Relaxed structures: SrY2Sn9

In SrY2Sn9, one Sn atom in 18 (site 1 of 4) was replaced by Al, In or Sb. All runs used one cell of 24 atoms, in which the atoms and the lattice relaxed.

SrY2Sn9 (P4/mmm), relaxed in HSE06 (doubtful: the k-mesh, or the interpolation on it, may be too coarse):
{"group": "P4/mmm", "cell": {"a": 4.77, "c": 13.984}, "sites": [["Sn", "1c", 0.5, 0.5, 0], ["Sn", "2e", 0, 0.5, 0.5], ["Sn", "2h", 0.5, 0.5, 0.3379], ["Sn", "4i", 0, 0.5, 0.1742], ["Sr", "1a", 0, 0, 0], ["Y", "2g", 0, 0, 0.3395]]}

SrY2Sn9 (P4/mmm), relaxed in HSEsol (doubtful: the k-mesh, or the interpolation on it, may be too coarse):
{"group": "P4/mmm", "cell": {"a": 4.716, "c": 13.827}, "sites": [["Sn", "1c", 0.5, 0.5, 0], ["Sn", "2e", 0, 0.5, 0.5], ["Sn", "2h", 0.5, 0.5, 0.3378], ["Sn", "4i", 0, 0.5, 0.1737], ["Sr", "1a", 0, 0, 0], ["Y", "2g", 0, 0, 0.3392]]}

Al substituting for Sn (site 1 of 4) in SrY2Sn9 (P4/mmm), 1 in 18, relaxed in r2SCAN (doubtful: the k-mesh, or the interpolation on it, may be too coarse):
{"group": "I4/mmm", "cell": {"a": 6.686, "c": 28.253}, "sites": [["Al", "2a", 0, 0, 0], ["Sn", "2b", 0, 0, 0.5], ["Sn", "4e", 0, 0, 0.1678], ["Sn", "4e", 0, 0, 0.3329], ["Sn", "8f", 0.25, 0.25, 0.25], ["Sn", "16m", 0.2464, 0.2464, 0.085], ["Sr", "4c", 0, 0.5, 0], ["Y", "8g", 0, 0.5, 0.1676]]}

Al substituting for Sn (site 1 of 4) in SrY2Sn9 (P4/mmm), 1 in 18, relaxed in PBEsol (doubtful: the k-mesh, or the interpolation on it, may be too coarse):
{"group": "I4/mmm", "cell": {"a": 6.606, "c": 27.975}, "sites": [["Al", "2a", 0, 0, 0], ["Sn", "2b", 0, 0, 0.5], ["Sn", "4e", 0, 0, 0.1675], ["Sn", "4e", 0, 0, 0.3332], ["Sn", "8f", 0.25, 0.25, 0.25], ["Sn", "16m", 0.247, 0.247, 0.0847], ["Sr", "4c", 0, 0.5, 0], ["Y", "8g", 0, 0.5, 0.1675]]}

Al substituting for Sn (site 1 of 4) in SrY2Sn9 (P4/mmm), 1 in 18, relaxed in r2SCAN+SOC (doubtful: the k-mesh, or the interpolation on it, may be too coarse):
{"group": "I4/mmm", "cell": {"a": 6.687, "c": 28.232}, "sites": [["Al", "2a", 0, 0, 0], ["Sn", "2b", 0, 0, 0.5], ["Sn", "4e", 0, 0, 0.1678], ["Sn", "4e", 0, 0, 0.333], ["Sn", "8f", 0.25, 0.25, 0.25], ["Sn", "16m", 0.2463, 0.2463, 0.085], ["Sr", "4c", 0, 0.5, 0], ["Y", "8g", 0, 0.5, 0.1677]]}

Al substituting for Sn (site 1 of 4) in SrY2Sn9 (P4/mmm), 1 in 18, relaxed in HSE06 (doubtful: the k-mesh, or the interpolation on it, may be too coarse):
{"group": "I4/mmm", "cell": {"a": 6.658, "c": 28.329}, "sites": [["Al", "2a", 0, 0, 0], ["Sn", "2b", 0, 0, 0.5], ["Sn", "4e", 0, 0, 0.1674], ["Sn", "4e", 0, 0, 0.3331], ["Sn", "8f", 0.25, 0.25, 0.25], ["Sn", "16m", 0.247, 0.247, 0.0848], ["Sr", "4c", 0, 0.5, 0], ["Y", "8g", 0, 0.5, 0.1674]]}

Al substituting for Sn (site 1 of 4) in SrY2Sn9 (P4/mmm), 1 in 18, relaxed in HSEsol (doubtful: the k-mesh, or the interpolation on it, may be too coarse):
{"group": "I4/mmm", "cell": {"a": 6.581, "c": 28.048}, "sites": [["Al", "2a", 0, 0, 0], ["Sn", "2b", 0, 0, 0.5], ["Sn", "4e", 0, 0, 0.1673], ["Sn", "4e", 0, 0, 0.3333], ["Sn", "8f", 0.25, 0.25, 0.25], ["Sn", "16m", 0.2471, 0.2471, 0.0846], ["Sr", "4c", 0, 0.5, 0], ["Y", "8g", 0, 0.5, 0.1671]]}

In substituting for Sn (site 1 of 4) in SrY2Sn9 (P4/mmm), 1 in 18, relaxed in r2SCAN (doubtful: the k-mesh, or the interpolation on it, may be too coarse):
{"group": "I4/mmm", "cell": {"a": 6.718, "c": 28.297}, "sites": [["In", "2a", 0, 0, 0], ["Sn", "2b", 0, 0, 0.5], ["Sn", "4e", 0, 0, 0.1682], ["Sn", "4e", 0, 0, 0.3315], ["Sn", "8f", 0.25, 0.25, 0.25], ["Sn", "16m", 0.2497, 0.2497, 0.4134], ["Sr", "4c", 0, 0.5, 0], ["Y", "8g", 0, 0.5, 0.1689]]}

In substituting for Sn (site 1 of 4) in SrY2Sn9 (P4/mmm), 1 in 18, relaxed in PBEsol (doubtful: the k-mesh, or the interpolation on it, may be too coarse):
{"group": "I4/mmm", "cell": {"a": 6.638, "c": 28.005}, "sites": [["In", "2a", 0, 0, 0], ["Sn", "2b", 0, 0, 0.5], ["Sn", "4e", 0, 0, 0.1679], ["Sn", "4e", 0, 0, 0.3319], ["Sn", "8f", 0.25, 0.25, 0.25], ["Sn", "16m", 0.2498, 0.2498, 0.4137], ["Sr", "4c", 0, 0.5, 0], ["Y", "8g", 0, 0.5, 0.1689]]}

In substituting for Sn (site 1 of 4) in SrY2Sn9 (P4/mmm), 1 in 18, relaxed in r2SCAN+SOC (doubtful: the k-mesh, or the interpolation on it, may be too coarse):
{"group": "I4/mmm", "cell": {"a": 6.721, "c": 28.27}, "sites": [["In", "2a", 0, 0, 0], ["Sn", "2b", 0, 0, 0.5], ["Sn", "4e", 0, 0, 0.1682], ["Sn", "4e", 0, 0, 0.3315], ["Sn", "8f", 0.25, 0.25, 0.25], ["Sn", "16m", 0.2497, 0.2497, 0.4133], ["Sr", "4c", 0, 0.5, 0], ["Y", "8g", 0, 0.5, 0.1691]]}

In substituting for Sn (site 1 of 4) in SrY2Sn9 (P4/mmm), 1 in 18, relaxed in HSE06 (doubtful: the k-mesh, or the interpolation on it, may be too coarse):
{"group": "I4/mmm", "cell": {"a": 6.695, "c": 28.351}, "sites": [["In", "2a", 0, 0, 0], ["Sn", "2b", 0, 0, 0.5], ["Sn", "4e", 0, 0, 0.168], ["Sn", "4e", 0, 0, 0.3317], ["Sn", "8f", 0.25, 0.25, 0.25], ["Sn", "16m", 0.2495, 0.2495, 0.4136], ["Sr", "4c", 0, 0.5, 0], ["Y", "8g", 0, 0.5, 0.1687]]}

In substituting for Sn (site 1 of 4) in SrY2Sn9 (P4/mmm), 1 in 18, relaxed in HSEsol (doubtful: the k-mesh, or the interpolation on it, may be too coarse):
{"group": "I4/mmm", "cell": {"a": 6.609, "c": 28.107}, "sites": [["In", "2a", 0, 0, 0], ["Sn", "2b", 0, 0, 0.5], ["Sn", "4e", 0, 0, 0.1676], ["Sn", "4e", 0, 0, 0.332], ["Sn", "8f", 0.25, 0.25, 0.25], ["Sn", "16m", 0.2496, 0.2496, 0.414], ["Sr", "4c", 0, 0.5, 0], ["Y", "8g", 0, 0.5, 0.1682]]}

Sb substituting for Sn (site 1 of 4) in SrY2Sn9 (P4/mmm), 1 in 18, relaxed in r2SCAN (doubtful: the k-mesh, or the interpolation on it, may be too coarse):
{"group": "I4/mmm", "cell": {"a": 6.751, "c": 28.197}, "sites": [["Sb", "2a", 0, 0, 0], ["Sn", "2b", 0, 0, 0.5], ["Sn", "4e", 0, 0, 0.1691], ["Sn", "4e", 0, 0, 0.331], ["Sn", "8f", 0.25, 0.25, 0.25], ["Sn", "16m", 0.2485, 0.2485, 0.4117], ["Sr", "4c", 0, 0.5, 0], ["Y", "8g", 0, 0.5, 0.1706]]}

Sb substituting for Sn (site 1 of 4) in SrY2Sn9 (P4/mmm), 1 in 18, relaxed in PBEsol (doubtful: the k-mesh, or the interpolation on it, may be too coarse):
{"group": "I4/mmm", "cell": {"a": 6.677, "c": 27.823}, "sites": [["Sb", "2a", 0, 0, 0], ["Sn", "2b", 0, 0, 0.5], ["Sn", "4e", 0, 0, 0.1688], ["Sn", "4e", 0, 0, 0.3312], ["Sn", "8f", 0.25, 0.25, 0.25], ["Sn", "16m", 0.249, 0.249, 0.4122], ["Sr", "4c", 0, 0.5, 0], ["Y", "8g", 0, 0.5, 0.1705]]}

Sb substituting for Sn (site 1 of 4) in SrY2Sn9 (P4/mmm), 1 in 18, relaxed in r2SCAN+SOC (doubtful: the k-mesh, or the interpolation on it, may be too coarse):
{"group": "I4/mmm", "cell": {"a": 6.748, "c": 28.204}, "sites": [["Sb", "2a", 0, 0, 0], ["Sn", "2b", 0, 0, 0.5], ["Sn", "4e", 0, 0, 0.169], ["Sn", "4e", 0, 0, 0.331], ["Sn", "8f", 0.25, 0.25, 0.25], ["Sn", "16m", 0.2484, 0.2484, 0.4117], ["Sr", "4c", 0, 0.5, 0], ["Y", "8g", 0, 0.5, 0.1706]]}

Sb substituting for Sn (site 1 of 4) in SrY2Sn9 (P4/mmm), 1 in 18, relaxed in HSE06 (doubtful: the k-mesh, or the interpolation on it, may be too coarse):
{"group": "I4/mmm", "cell": {"a": 6.741, "c": 28.111}, "sites": [["Sb", "2a", 0, 0, 0], ["Sn", "2b", 0, 0, 0.5], ["Sn", "4e", 0, 0, 0.1691], ["Sn", "4e", 0, 0, 0.331], ["Sn", "8f", 0.25, 0.25, 0.25], ["Sn", "16m", 0.2489, 0.2489, 0.4118], ["Sr", "4c", 0, 0.5, 0], ["Y", "8g", 0, 0.5, 0.1707]]}

Sb substituting for Sn (site 1 of 4) in SrY2Sn9 (P4/mmm), 1 in 18, relaxed in HSEsol (doubtful: the k-mesh, or the interpolation on it, may be too coarse):
{"group": "I4/mmm", "cell": {"a": 6.667, "c": 27.765}, "sites": [["Sb", "2a", 0, 0, 0], ["Sn", "2b", 0, 0, 0.5], ["Sn", "4e", 0, 0, 0.1691], ["Sn", "4e", 0, 0, 0.3309], ["Sn", "8f", 0.25, 0.25, 0.25], ["Sn", "16m", 0.249, 0.249, 0.4121], ["Sr", "4c", 0, 0.5, 0], ["Y", "8g", 0, 0.5, 0.1705]]}
